Relaxed structures: Im-3m Ra(100) on R-3c Ti2O3(01-12)

1 cell of Ra(100) on 1 of Ti2O3(01-12), with [010] along [2-1-10]; the film is strained by +4.9% and −2.1% in the plane and −0.2% along its normal. The learned potential PET-MAD placed the film on the substrate, for up to three pairs of terminations. DFT then relaxed up to 6 Å on each side of the interface, with the rest of the substrate held and the rest of the film rigid, and the same atoms of each slab alone.

The interface (O24Ra5Ti16), relaxed in r2SCAN+rVV10:
45
Lattice="5.09 0 0 0 5.4497 0 0 0 40.32" pbc="T T F"
O 3.377 0.834 7.166
O 4.262 3.56 7.158
Ti 2.744 2.543 7.726
Ti 4.895 5.265 7.731
O 0.976 1.378 8.213
O 1.573 4.102 8.219
Ti 2.565 0.233 8.948
Ti 5.071 2.956 8.941
O 3.342 2.046 9.529
O 4.292 4.769 9.531
O 1.749 0.141 10.85
O 0.797 2.864 10.848
Ti 2.517 1.969 11.349
Ti 0.028 4.691 11.349
O 4.146 0.87 12.026
O 3.489 3.595 12.026
Ti 0 2.497 12.729
Ti 2.545 5.222 12.729
O 1.744 1.617 13.194
O 0.801 4.342 13.194
O 4.289 2.499 14.57
O 3.346 5.224 14.57
Ti 2.545 1.619 15.036
Ti 0 4.344 15.036
O 0.947 0.523 15.733
O 1.604 3.252 15.725
Ti 5.08 2.152 16.412
Ti 2.561 4.87 16.419
O 3.353 1.261 16.898
O 4.285 3.98 16.919
O 0.838 2.173 18.228
O 1.735 4.894 18.258
Ti 2.555 1.259 18.762
Ti 0.03 3.962 18.794
O 4.16 0.153 19.479
O 3.502 2.874 19.565
Ti 0.1 1.765 20.04
Ti 2.483 4.531 20.073
O 1.708 0.814 20.576
O 0.916 3.492 20.582
Ra 2.268 2.163 22.752
Ra 4.786 4.928 25.31
Ra 2.215 2.206 27.889
Ra 4.758 4.942 30.614
Ra 2.221 2.225 33.528

The strained slab of Im-3m Ra(100) alone (Ra5), relaxed in r2SCAN+rVV10:
5
Lattice="5.09 0 0 0 5.4497 0 0 0 25.6" pbc="T T F"
Ra 2.71 1.899 7.7
Ra 0.165 4.623 10.378
Ra 2.71 1.897 12.808
Ra 0.163 4.633 15.533
Ra 2.717 1.916 18.447
